Relaxed surfaces of HfCe3O8 (Pm-3m)

Miller indices refer to the conventional cell with roughly a = 5.3 Å. A slab's termination, or an adsorbate's site, needn't be the most stable one. Unless it was free, the lattice is the bulk crystal's, which may come from another functional.

A (111) slab (12 Ce, 4 Hf and 32 O atoms), relaxed in r2SCAN with the first 24 atoms held:
48
Lattice="7.5575 0 0 3.7787 6.545 0 0 0 26.5228" pbc="T T F"
O 7.557 4.363 10.875
O 1.948 1.125 10.971
O 5.609 1.125 10.971
O 3.779 4.295 10.971
Hf 3.779 2.182 11.719
Ce 7.557 2.182 11.719
Ce 5.668 5.454 11.719
Ce 9.447 5.454 11.719
O 3.779 0.068 12.466
O 1.948 3.239 12.466
O 5.609 3.239 12.466
O 0 0 12.562
O 3.779 2.182 13.961
O 7.557 2.114 14.057
O 5.609 5.488 14.057
O 9.506 5.488 14.057
Hf 0 0 14.804
Ce 3.779 0 14.804
Ce 1.889 3.272 14.804
Ce 5.668 3.272 14.804
O 1.831 1.057 15.551
O 5.727 1.057 15.551
O 3.779 4.431 15.551
O 7.557 4.363 15.647
O 0 0 7.83
O 5.85 3.377 7.946
O 9.265 3.377 7.946
O 7.557 6.335 7.946
Ce 1.875 1.083 8.646
Ce 5.682 1.083 8.646
Ce 3.779 4.38 8.646
Hf 7.557 4.363 8.748
O 3.779 2.182 9.428
O 7.557 2.137 9.458
O 5.629 5.476 9.458
O 9.486 5.476 9.458
O 0 0 17.095
O 3.779 0.045 17.065
O 1.928 3.25 17.065
O 5.629 3.25 17.065
Hf 7.557 4.363 17.774
Ce 1.904 1.099 17.877
Ce 5.654 1.099 17.877
Ce 3.779 4.347 17.877
O 7.557 2.391 18.577
O 5.85 5.349 18.577
O 9.265 5.349 18.577
O 3.779 2.182 18.693

A (221) slab (18 Ce, 6 Hf and 48 O atoms), relaxed in r2SCAN with the first 28 atoms held:
72
Lattice="7.5575 0 0 3.7787 11.3362 0 0 0 26.3234" pbc="T T F"
O 3.779 6.987 11.297
O 1.831 1.299 11.353
O 5.727 1.299 11.353
O 7.557 6.947 11.408
Ce 3.779 2.519 11.784
Hf 7.557 2.519 11.784
O 1.831 3.74 12.216
O 5.727 3.74 12.216
O 3.779 9.427 12.16
O 7.557 9.388 12.271
Ce 5.668 10.706 12.675
Ce 9.447 10.706 12.675
O 7.557 0.689 13.078
O 5.727 6.337 13.134
O 9.388 6.337 13.134
O 3.779 0.649 13.189
Ce 3.779 7.557 13.565
Hf 7.557 7.557 13.565
O 7.557 3.129 13.941
O 5.727 8.778 13.997
O 9.388 8.778 13.997
O 3.779 3.09 14.052
Ce 1.889 4.409 14.456
Ce 5.668 4.409 14.456
O 1.948 0.039 14.915
O 5.609 0.039 14.915
O 7.557 5.727 14.86
O 3.779 5.688 14.971
O 1.858 2.317 7.768
O 5.699 2.317 7.768
Ce 7.557 3.576 8.294
Hf 3.779 3.654 8.551
O 2.054 4.778 8.572
O 5.503 4.778 8.572
O 7.557 10.666 8.663
O 3.779 10.512 8.753
Ce 1.866 0.544 9.099
Ce 5.691 0.544 9.099
O 3.779 1.918 9.573
O 5.542 7.725 9.589
O 9.573 7.725 9.589
O 7.557 1.874 9.662
Ce 7.557 8.842 10.019
Hf 3.779 8.856 10.14
O 3.779 4.393 10.439
O 7.557 4.367 10.38
O 5.663 10.098 10.498
O 9.452 10.098 10.498
Ce 5.665 5.747 10.774
Ce 9.45 5.747 10.774
Hf 3.779 1.138 15.263
Ce 7.557 1.262 15.552
O 3.779 8.228 15.7
O 7.557 8.179 15.726
O 2.163 2.417 15.987
O 5.395 2.417 15.987
Ce 5.676 9.457 16.229
Ce 9.439 9.457 16.229
O 1.853 5.059 16.615
O 5.705 5.059 16.615
O 7.557 10.784 16.624
O 3.779 10.678 16.687
Hf 3.779 6.412 16.982
Ce 7.557 6.34 17.139
O 5.492 7.534 17.514
O 9.623 7.534 17.514
O 7.557 2.227 17.588
Ce 1.968 3.379 18.034
Ce 5.589 3.379 18.034
O 3.779 2.302 18.446
O 3.779 4.909 18.357
O 7.557 4.717 18.576
